Relaxed structures: amorphous Si33Ge29Se38

A learned potential made each cell by melting and quenching, and DFT then relaxed it at 0 K.

A cell of the glass, with its volume free (29 Ge, 38 Se and 33 Si atoms), relaxed in r2SCAN+rVV10:
100
Lattice="13.4363 0 0 0 13.4363 0 0 0 13.4363" pbc="T T T"
Si 11.008 7.4 0.138
Si 6.709 10.496 0.419
Se 8.825 6.845 0.503
Ge 1.919 5.097 0.744
Si 10.522 11.235 0.711
Se 1.448 12.356 0.963
Si 0.844 8.649 1.316
Ge 2.828 7.215 1.555
Se 4.857 9.919 1.592
Ge 0.235 0.864 1.715
Si 8.369 11.27 1.834
Se 9.626 1.136 1.919
Se 12.287 7.683 2.048
Se 11.723 3.697 2.171
Si 0.632 10.797 2.392
Ge 11.79 11.445 2.724
Ge 8.906 4.435 2.944
Ge 0.537 4.626 2.88
Se 6.52 6.442 3.007
Se 1.712 2.356 3.14
Se 5.554 2.827 3.052
Se 8.56 9.486 3.245
Si 8.237 13.198 3.216
Ge 11.738 0.467 3.346
Se 4.502 12.73 3.357
Ge 4.289 7.396 3.606
Si 6.183 0.767 3.805
Se 10.238 6.255 4
Se 3.362 5.065 4.251
Si 10.288 10.521 4.403
Ge 1.556 11.35 4.609
Se 9.149 2.742 4.749
Ge 13.102 8.161 4.812
Si 4.7 3.139 5.193
Ge 13.42 5.63 5.234
Se 2.028 9.004 5.176
Si 6.709 6.547 5.263
Si 9.202 12.432 5.287
Ge 3.182 13.095 5.315
Ge 2.347 2.012 5.552
Si 8.94 7.054 5.691
Se 5.741 10.265 5.712
Se 13.006 11.763 5.835
Se 6.133 1.101 6.045
Si 10.076 9.045 6.226
Se 12.036 2.18 6.342
Ge 2.191 5.687 6.305
Ge 6.215 4.505 6.493
Si 5.45 8.095 6.49
Si 7.549 11.349 6.709
Si 3.139 7.807 6.833
Ge 8.485 3.581 6.89
Ge 10.486 0.365 7.036
Si 11.904 5.954 7.007
Se 12.078 8.368 7.205
Si 9.639 5.617 7.342
Si 0.555 1.675 7.462
Si 0.342 12.784 7.746
Ge 4.031 12.962 7.686
Se 8.942 10.033 7.954
Si 9.25 1.867 8.463
Si 5.397 5.425 8.532
Ge 6.347 12.398 8.526
Se 3.721 1.888 8.57
Se 6.272 7.571 8.611
Ge 2.985 5.397 8.684
Se 13.018 5.296 8.84
Se 2.117 11.748 8.754
Se 11.713 12.602 8.802
Se 2.474 7.788 8.991
Se 9.294 6.378 9.473
Ge 7.389 0.901 9.628
Si 0.259 2.481 9.778
Ge 11.173 2.661 9.866
Si 5.434 2.218 10.089
Se 5.933 10.668 10.152
Ge 11.073 5.068 10.254
Se 6.192 4.373 10.415
Ge 1.906 4.205 10.66
Se 12.741 9.777 11.196
Se 0.552 0.705 11.288
Se 8.989 9.488 11.27
Se 2.819 9.691 11.881
Ge 7.711 0.231 11.979
Ge 0.953 6.109 12.084
Si 6.097 11.905 12.069
Si 4.736 1.683 12.263
Se 10.527 2.268 12.295
Se 5.779 7.356 12.305
Ge 12.032 5.651 12.364
Si 0.898 8.559 12.39
Se 4.078 12.925 12.416
Si 10.893 9.496 12.553
Ge 2.925 3.278 12.769
Si 7.643 8.553 12.925
Si 0.778 2.145 13.09
Ge 9.881 13.409 13.187
Se 6.731 1.955 13.372
Si 12.277 3.507 13.392
Si 4.077 8.488 13.402

A cell of the glass, with its volume free (29 Ge, 38 Se and 33 Si atoms), relaxed in r2SCAN+rVV10:
100
Lattice="13.6561 0 0 0 13.6561 0 0 0 13.6561" pbc="T T T"
Ge 4.239 6.415 0.375
Se 8.608 8.625 0.522
Si 2.52 1.078 0.772
Si 12.699 2.801 1.118
Si 0.256 0.846 1.301
Se 10.505 2.168 1.279
Se 2.571 8.097 1.306
Se 3.637 12.825 1.31
Se 3.491 2.983 1.62
Se 9.66 12.221 1.617
Se 5.593 10.438 2.01
Se 6.918 1.577 2.212
Si 7.234 8.901 2.33
Se 9.178 5.801 2.416
Se 5.903 6.995 2.491
Si 4.242 8.671 2.638
Se 13.629 11.231 2.644
Se 12.925 4.212 2.891
Se 12.014 8.214 2.962
Si 4.879 1.929 3.14
Si 11.126 2.838 3.395
Si 13.588 13.439 3.388
Si 4.026 13.437 3.542
Ge 9.916 11.191 3.758
Si 10.09 7.355 3.862
Si 12.125 10.255 4.028
Si 9.558 4.347 4.177
Si 8.608 9.207 4.21
Ge 7.424 0.931 4.623
Ge 11.806 0.925 4.707
Se 2.126 3.494 4.735
Se 3.32 8.688 4.695
Ge 1.917 13.326 4.652
Ge 5.693 12.211 4.887
Se 0.6 6.73 5.13
Ge 9.622 13.261 5.09
Si 4.496 3.098 5.185
Se 7.933 3.31 5.315
Se 10.625 5.864 5.527
Se 5.209 5.206 5.649
Ge 4.004 10.636 5.908
Ge 1.743 1.481 6.204
Ge 13.163 10.312 6.252
Si 1.682 11.544 6.287
Si 1.497 5.072 6.392
Ge 7.896 9.683 6.486
Si 13.092 1.891 6.613
Si 0.308 8.133 6.941
Ge 9.328 11.768 7.113
Ge 3.973 1.715 7.156
Ge 5.202 13.252 7.158
Ge 3.646 5.415 7.419
Ge 5.554 9.36 7.45
Se 7.063 1.078 7.713
Se 10.098 3.549 7.653
Se 8.832 7.817 7.714
Si 0.034 3.849 7.783
Ge 11.458 10.842 8.079
Se 12.45 0.41 8.216
Si 4.163 7.527 8.44
Se 1.537 12.569 8.381
Si 2.131 8.715 8.455
Ge 12.438 7.228 8.63
Ge 10.337 1.424 8.743
Si 8.584 13.393 8.69
Si 10.602 8.719 8.824
Ge 3.84 3.377 8.916
Ge 11.82 4.814 8.889
Si 4.911 11.948 9.208
Se 7.388 4.431 9.43
Si 2.766 10.898 9.394
Se 6.439 10.297 9.522
Ge 1.53 3.525 9.627
Si 0.678 7.75 10.047
Si 5.322 4.468 10.43
Ge 12.297 11.456 10.406
Si 4.3 6.574 10.603
Ge 1.909 5.814 10.813
Se 5.354 13.597 10.815
Se 9.719 8.715 10.925
Si 7.622 13.215 10.891
Ge 10.845 1.704 11.065
Si 0.788 2.005 11.341
Ge 11.421 4.097 11.254
Ge 0.291 9.765 11.319
Ge 12.808 0.157 11.36
Si 7.903 3.757 11.524
Se 2.406 10.833 11.646
Se 2.792 1.336 12.148
Se 8.607 1.496 12.069
Si 10.985 10.234 12.088
Se 5.157 7.869 12.225
Se 9.54 5.043 12.419
Se 7.392 11.645 12.542
Se 5.884 3.718 12.558
Ge 13.354 3.708 12.687
Se 1.248 5.441 13.112
Se 12.713 9.298 13.295
Si 9.265 10.769 13.596
Se 12.984 12.935 13.56

A cell of the glass, with its volume free (29 Ge, 38 Se and 33 Si atoms), relaxed in r2SCAN+rVV10:
100
Lattice="13.5621 0 0 0 13.5621 0 0 0 13.5621" pbc="T T T"
Ge 10.857 6.024 0.102
Si 7.056 7.086 0.131
Se 9.181 7.826 0.104
Se 2.412 6.86 0.159
Si 3.299 8.984 0.334
Se 10.535 11.661 0.54
Se 0.231 10.059 0.565
Si 6.076 11.414 0.553
Ge 10.273 0.687 0.814
Ge 4.904 1.458 0.871
Si 12.806 12.067 0.917
Ge 4.049 12.726 1.002
Si 7.652 3.969 1.317
Se 0.057 4.395 1.303
Ge 3.1 3.187 1.479
Si 0.913 6.464 1.84
Se 9.891 3.953 1.986
Se 6.532 5.866 2.034
Se 1.929 1.131 2.318
Se 12.556 7.673 2.251
Ge 6.71 2.06 2.395
Ge 8.426 0.344 2.499
Se 3.709 9.283 2.601
Si 7.069 11.832 2.683
Ge 13.218 1.59 2.973
Si 3.421 11.556 2.963
Se 7.95 9.748 3.056
Se 12.772 12.497 3.219
Se 9.793 7.127 3.845
Se 1.775 6.558 3.955
Ge 1.371 11.739 4.167
Si 9.662 3.759 4.347
Se 4.002 3.952 4.273
Si 13.424 7.754 4.391
Ge 5.332 12.114 4.357
Se 9.86 1.347 4.555
Si 5.849 2.721 4.554
Se 11.759 4.335 5.129
Se 9.619 11.769 5.204
Si 11.516 6.608 5.258
Si 8.129 10.036 5.333
Si 0.6 9.77 5.429
Se 0.16 1.651 5.523
Ge 5.386 0.65 5.611
Ge 7.561 4.205 5.618
Se 4.918 6.944 5.602
Ge 1.893 3.751 5.718
Si 8.829 7.842 5.802
Si 1.429 13.357 5.94
Ge 6.025 10.655 6.267
Si 7.016 6.465 6.402
Si 9.239 0.029 6.58
Se 12.497 10.622 6.731
Si 4.583 8.851 6.812
Ge 3.438 0.475 7.035
Ge 2.273 9.282 7.13
Se 10.585 7.38 7.248
Ge 7.017 0.344 7.374
Se 8.729 3.386 7.6
Se 0.555 5.873 7.609
Si 0.289 12.277 7.637
Si 3.07 2.743 7.67
Ge 6.199 11.872 8.395
Se 4.996 3.747 8.523
Se 10.251 13.54 8.555
Se 7.111 6.676 8.712
Si 1.532 7.635 8.712
Si 2.054 11.113 8.673
Se 11.66 3.406 8.778
Ge 6.913 2.295 8.876
Ge 12.711 0.415 8.996
Ge 5.103 7.956 9.005
Ge 3.924 12.58 8.98
Ge 10.005 5.147 9.19
Se 1.47 2.534 9.341
Si 0.06 4.347 9.304
Se 13.339 8.494 9.903
Se 3.255 6.836 10.037
Si 7.233 11.112 10.44
Se 9.361 10.288 10.491
Si 0.878 10.386 10.569
Ge 3.362 0.593 10.818
Se 5.539 9.541 10.905
Ge 12.89 12.279 10.867
Si 7.465 2.061 11.265
Se 13.561 5.437 11.334
Ge 10.493 12.154 11.574
Se 6.378 5.75 11.944
Ge 5.512 0.926 12.045
Se 10.041 4.329 12.02
Si 8.872 0.351 12.279
Si 6.946 12.576 12.278
Se 12.789 1.996 12.495
Se 2.846 3.289 12.489
Si 7.825 4.046 12.486
Si 1.961 10.502 12.637
Si 0.705 3.719 12.712
Si 2.607 12.742 12.673
Ge 0.317 13.451 12.854
Ge 5.635 9.079 13.442

A cell of the glass, with its volume free (29 Ge, 38 Se and 33 Si atoms), relaxed in r2SCAN+rVV10:
100
Lattice="13.7488 0 0 0 13.7488 0 0 0 13.7488" pbc="T T T"
Se 10.664 7.792 0.209
Se 2.926 12.837 0.194
Se 12.759 1.137 0.418
Si 5.26 13.169 0.375
Ge 6.663 11.108 0.511
Se 7.262 4.003 0.618
Se 0.376 6.222 0.616
Se 2.262 3.143 1.308
Se 11.285 11.723 1.345
Se 3.43 9.061 1.535
Si 9.069 0.911 1.599
Si 12.308 7.371 1.707
Si 11.284 0.148 2.021
Si 0.604 1.826 1.994
Se 4.976 0.826 2.19
Se 8.127 12.601 2.222
Se 13.369 9.106 2.729
Se 1.289 13.677 2.988
Se 11.323 5.911 3.147
Si 11.603 10.472 3.2
Se 9.643 9.354 3.519
Se 8.662 2.125 3.586
Se 13.425 3.15 3.609
Ge 6.721 0.257 3.725
Si 3.175 8.396 3.714
Se 1.617 6.726 3.892
Se 4.285 3.773 4.062
Si 11.891 0.102 4.376
Si 0.214 1.15 4.638
Se 5.013 7.344 4.568
Si 10.414 7.459 4.605
Se 2.875 10.447 4.726
Si 3.447 5.74 4.828
Se 12.529 11.697 4.881
Ge 9.927 0.937 5.522
Se 8.635 6.413 5.525
Ge 6.712 12.46 5.7
Se 3.342 13.538 5.864
Si 3.511 3.2 6.14
Si 1.909 1.517 6.247
Se 11.739 7.948 6.355
Se 7.122 3.556 6.758
Ge 10.264 10.858 6.779
Se 10.637 2.786 6.882
Se 2.754 5.195 6.93
Se 6.44 9.719 6.875
Ge 8.844 12.966 6.961
Si 5.315 0.168 7.063
Si 2.762 10.084 7.068
Si 5.258 2.472 7.529
Ge 9.611 7.382 7.537
Se 1.134 11.845 7.62
Ge 1.338 8.166 7.705
Ge 8.552 9.676 8.115
Si 8.762 2.804 8.233
Se 0.95 1.893 8.296
Si 4.802 10.46 8.298
Se 12.63 5.265 8.907
Ge 0.151 10.027 8.998
Ge 11.522 10.712 8.978
Ge 5.14 12.667 9.05
Ge 8.479 0.547 9.051
Se 6.67 6.38 9.07
Ge 11.914 13.188 9.206
Si 1.4 13.612 9.237
Si 10.51 6.216 9.507
Ge 4.733 3.42 9.704
Ge 2.85 7.673 9.657
Ge 9.173 4.189 10.186
Ge 3.023 5.325 10.232
Si 4.695 9.092 10.167
Ge 10.754 8.59 10.314
Si 3.374 13.442 10.351
Si 6.77 4.56 10.486
Si 6.894 13.272 10.52
Si 10.279 0.453 10.631
Si 0.442 5.13 10.611
Ge 8.545 9.594 10.602
Ge 6.726 8.048 10.784
Se 13.715 13.254 10.914
Si 0.979 10.419 11.289
Ge 4.133 1.738 11.388
Se 0.233 3.052 11.683
Si 1.787 8.275 11.694
Ge 10.114 2.565 11.837
Si 2.841 11.784 11.908
Ge 7.863 11.592 11.958
Si 13.729 6.867 12.114
Se 4.563 10.274 12.161
Si 12.033 8.47 12.274
Ge 6.205 0.866 12.414
Se 9.8 12.947 12.516
Ge 2.559 3.097 12.747
Si 6.149 5.135 12.684
Ge 3.708 5.28 12.653
Se 13.035 10.444 12.845
Se 6.749 7.297 13.068
Si 8.167 2.081 13.367
Ge 12.002 3.519 13.365
Ge 2.681 7.378 13.728

A cell of the glass, with its volume free (29 Ge, 38 Se and 33 Si atoms), relaxed in r2SCAN+rVV10:
100
Lattice="13.566 0 0 0 13.566 0 0 0 13.566" pbc="T T T"
Se 5.945 0.707 0.136
Ge 10.496 8.224 0.061
Se 9.897 12.251 0.115
Ge 8.24 3.19 0.472
Se 10.157 4.789 0.554
Si 1.589 7.342 0.634
Si 3.447 5.838 0.84
Se 13.437 6.013 1.402
Se 0.516 1.091 1.573
Se 7.116 10.643 1.835
Si 3.745 12.109 1.752
Si 6.027 12.656 1.848
Ge 1.433 9.424 1.871
Se 7.144 6.046 2.113
Se 10.559 1.46 2.446
Si 9.413 5.926 2.399
Se 3.975 2.213 2.467
Ge 6.58 2.771 2.487
Se 10.124 8.079 2.453
Ge 2.442 0.307 2.777
Si 3.32 10.305 3.121
Si 12.612 1.044 3.316
Se 3.515 5.7 3.255
Ge 7.075 0.519 3.438
Ge 5.653 9.443 3.421
Se 13.221 9.058 3.609
Ge 10.374 11.444 3.701
Si 9.398 0.108 3.945
Si 4.189 3.651 4.221
Ge 0.326 6.658 4.168
Se 12.737 12.436 4.169
Se 10.026 4.799 4.279
Ge 6.064 6.584 4.27
Se 6.361 3.771 4.878
Se 13.078 2.314 5.133
Si 2.36 13.256 5.129
Ge 11.597 6.366 5.233
Si 2.473 10.915 5.211
Se 6.071 11.214 5.48
Si 6.084 0.058 5.554
Se 7.839 8.14 5.724
Si 0.594 9.63 5.717
Se 9.705 1.11 6.013
Ge 0.243 0.158 6.103
Se 3.08 3.07 6.112
Ge 10.213 8.349 6.141
Ge 10.295 10.834 6.17
Si 3.976 0.907 6.316
Se 1.3 7.62 6.406
Ge 4.159 10.471 6.823
Si 7.896 0.146 7.053
Ge 12.491 10.647 7.232
Se 12.294 5.146 7.258
Se 4.554 8.14 7.252
Se 8.604 4.925 7.409
Si 6.792 8.121 7.808
Si 8.742 11.677 7.88
Si 0.139 12.4 8.267
Si 10.466 5.615 8.444
Se 7.613 1.833 8.542
Se 10.272 7.921 8.555
Ge 3.889 0.455 8.705
Se 5.352 4.713 8.681
Se 11.838 2.186 8.845
Si 7.226 6.01 8.894
Si 3.915 11.603 8.914
Si 7.4 10.074 8.977
Ge 12.454 9.173 9.222
Si 13.376 0.678 9.662
Ge 1.704 10.974 9.676
Ge 1.263 8.445 9.845
Ge 9.956 12.33 9.847
Si 5.849 1.28 9.911
Se 1.686 3.687 9.864
Si 2.033 1.409 9.988
Se 5.618 10.857 10.267
Ge 10.69 0.939 10.524
Si 5.392 3.483 10.668
Se 10.431 5.082 10.668
Si 11.055 10.4 10.749
Ge 8.737 9.639 10.918
Si 8.272 5.895 11.053
Se 3.751 6.55 11.244
Si 3.312 4.301 11.35
Ge 7.103 0.176 11.709
Se 12.631 0.456 11.832
Se 8.891 1.974 11.764
Si 8.596 11.878 11.791
Se 2.632 0.659 12.07
Ge 1.718 11.903 12.06
Ge 6.822 4.464 12.341
Ge 0.565 8.413 12.266
Si 8.398 7.841 12.378
Ge 12.307 6.624 12.806
Si 5.297 6.244 12.99
Se 6.217 8.328 12.984
Si 11.304 10.482 13.098
Se 3.656 11.003 13.266
Se 2.592 3.886 13.478
Ge 0.147 10.55 13.507

A cell of the glass, with its volume free (29 Ge, 38 Se and 33 Si atoms), relaxed in r2SCAN+rVV10:
100
Lattice="13.7186 0 0 0 13.7186 0 0 0 13.7186" pbc="T T T"
Se 5.754 4.452 0.227
Ge 3.509 5.678 0.372
Se 12.816 10.288 0.358
Se 4.89 0.538 0.536
Ge 2.358 3.611 1.064
Se 9.81 6.23 1.192
Se 0.627 7.286 1.228
Se 6.61 7.725 1.456
Se 3.57 9.649 1.463
Si 7.982 11.258 1.487
Ge 4.527 2.696 1.609
Si 11.616 4.929 1.649
Se 8.738 13.442 1.571
Ge 2.866 7.451 1.952
Si 11.474 10.824 2.132
Si 6.276 5.541 2.249
Ge 12.394 1.202 2.347
Se 9.496 9.731 2.304
Si 10.796 13.053 2.545
Si 8.485 5.172 2.737
Si 5.404 9.205 2.734
Se 8.807 2.904 2.781
Ge 13.5 5.743 2.838
Si 11.085 3.161 3.094
Se 6.368 11.236 3.131
Ge 1.236 3.785 3.215
Se 2.606 0.362 3.706
Si 5.223 3.907 3.652
Si 0.598 1.498 3.892
Se 1.079 9.897 4.085
Si 12.52 10.054 4.124
Ge 3.193 6.98 4.329
Si 3.15 4.591 4.476
Se 8.487 6.343 4.728
Se 5.095 8.329 4.828
Se 11.447 8.159 4.878
Ge 10.515 13.144 4.939
Ge 6.305 2.164 5.021
Si 13.226 6.714 5.007
Si 11.057 3.594 5.437
Si 1.381 8.053 5.416
Se 12.302 11.726 5.65
Si 3.105 13.683 6.034
Se 8.766 11.917 6.148
Se 4.701 12.034 6.137
Si 0.041 1.176 6.166
Si 9.147 4.735 6.221
Ge 6.688 13.488 6.233
Ge 11.344 1.364 6.274
Si 12.788 4.86 6.459
Ge 4.314 1.975 6.589
Si 2.87 3.865 6.656
Si 7.275 3.463 6.79
Si 0.665 3.228 7.139
Ge 1.09 12.86 7.119
Se 1.619 8.672 7.597
Se 6.222 5.331 7.8
Se 9.277 8.196 8.001
Si 9.874 6.026 8.122
Si 3.927 5.311 8.153
Se 5.412 8.703 8.284
Ge 10.222 11.948 8.333
Ge 10.286 0.83 8.415
Si 8.199 2.067 8.442
Se 12.107 5.694 8.506
Si 3.464 7.646 8.571
Se 6.854 0.23 8.867
Ge 4.808 1.488 8.975
Si 1.414 0.072 9.383
Ge 0.426 2.335 9.386
Se 8.2 11.274 9.618
Ge 11.814 1.813 10.059
Ge 8.563 8.985 10.245
Se 9.12 5.254 10.338
Si 7.788 3.293 10.376
Ge 3.516 4.483 10.382
Ge 3.558 0.037 10.459
Se 13.237 10.644 10.519
Se 2.591 7.957 10.711
Ge 6.033 8.951 10.714
Se 4.704 11.676 10.699
Se 5.471 2.958 10.866
Si 1.371 3.588 11.147
Si 0.36 12.672 11.196
Ge 10.678 3.537 11.438
Se 6.281 6.692 11.61
Ge 6.834 12.547 11.701
Ge 3.969 6.369 11.796
Si 12.217 0.247 11.859
Se 0.135 5.358 11.938
Se 10.344 8.72 11.919
Si 11.606 10.59 12.131
Se 10.426 12.568 12.174
Se 8.682 2.45 12.293
Si 3.096 0.435 12.775
Ge 1.556 2.191 13.055
Se 1.731 12.306 13.071
Ge 12.273 4.045 13.234
Se 7.07 10.566 13.259
Ge 12.947 1.687 13.661
